Relaxed crystal structures

Ti2RhIrBi2 (P-4m2), relaxed in r2SCAN+D4:
{"group": "P-4m2", "cell": {"a": 4.407, "c": 6.236}, "sites": [["Rh", "1a", 0, 0, 0], ["Ir", "1c", 0.5, 0.5, 0.5], ["Ti", "2g", 0, 0.5, 0.2559], ["Bi", "2g", 0, 0.5, 0.7569]]}

Zr3Rh2IrBi3 (Imm2), relaxed in r2SCAN+D4:
{"group": "Imm2", "cell": {"a": 4.528, "b": 13.58, "c": 6.404}, "sites": [["Ir", "2a", 0, 0, 0], ["Rh", "4d", 0, 0.3332, -0.0019], ["Zr", "4d", 0, 0.1666, 0.2475], ["Zr", "2b", 0, 0.5, 0.2512], ["Bi", "4d", 0, 0.1677, 0.7462], ["Bi", "2b", 0, 0.5, 0.7536]]}

Ti2RhIrBi2 (I-42d), relaxed in r2SCAN+D4:
{"group": "I-42d", "cell": {"a": 6.233, "c": 12.465}, "sites": [["Rh", "4a", 0, 0, 0], ["Ir", "4b", 0, 0, 0.5], ["Ti", "8d", 0.2551, 0.25, 0.125], ["Bi", "8d", 0.7566, 0.25, 0.125]]}

Zr3Rh2IrBi3 (Cc), relaxed in r2SCAN+D4:
{"group": "Cc", "cell": {"a": 7.841, "b": 13.581, "c": 7.844, "beta": 109.46}, "sites": [["Ir", "4a", 0, 0.9166, 0], ["Rh", "4a", -0.0002, 0.25, -0.001], ["Rh", "4a", -0.0012, 0.5834, -0.001], ["Zr", "4a", 0.3736, 0.9164, 0.1238], ["Zr", "4a", 0.3751, 0.2507, 0.1238], ["Zr", "4a", 0.3749, 0.5829, 0.1255], ["Bi", "4a", 0.6216, 0.9169, 0.873], ["Bi", "4a", 0.6257, 0.2486, 0.873], ["Bi", "4a", 0.6263, 0.5846, 0.8767]]}

ScPtBi (F-43m), relaxed in r2SCAN+D4:
{"group": "F-43m", "cell": {"a": 6.467}, "sites": [["Sc", "4a", 0, 0, 0], ["Bi", "4b", 0.5, 0.5, 0.5], ["Pt", "4c", 0.25, 0.25, 0.25]]}

HfZr2Rh3Bi3 (Imm2), relaxed in r2SCAN+D4:
{"group": "Imm2", "cell": {"a": 4.511, "b": 13.538, "c": 6.382}, "sites": [["Hf", "2a", 0, 0, 0], ["Zr", "4d", 0, 0.3335, -0.0011], ["Rh", "4d", 0, 0.1657, 0.2481], ["Rh", "2b", 0, 0.5, 0.2515], ["Bi", "2a", 0, 0, 0.5004], ["Bi", "4d", 0, 0.3333, 0.4986]]}
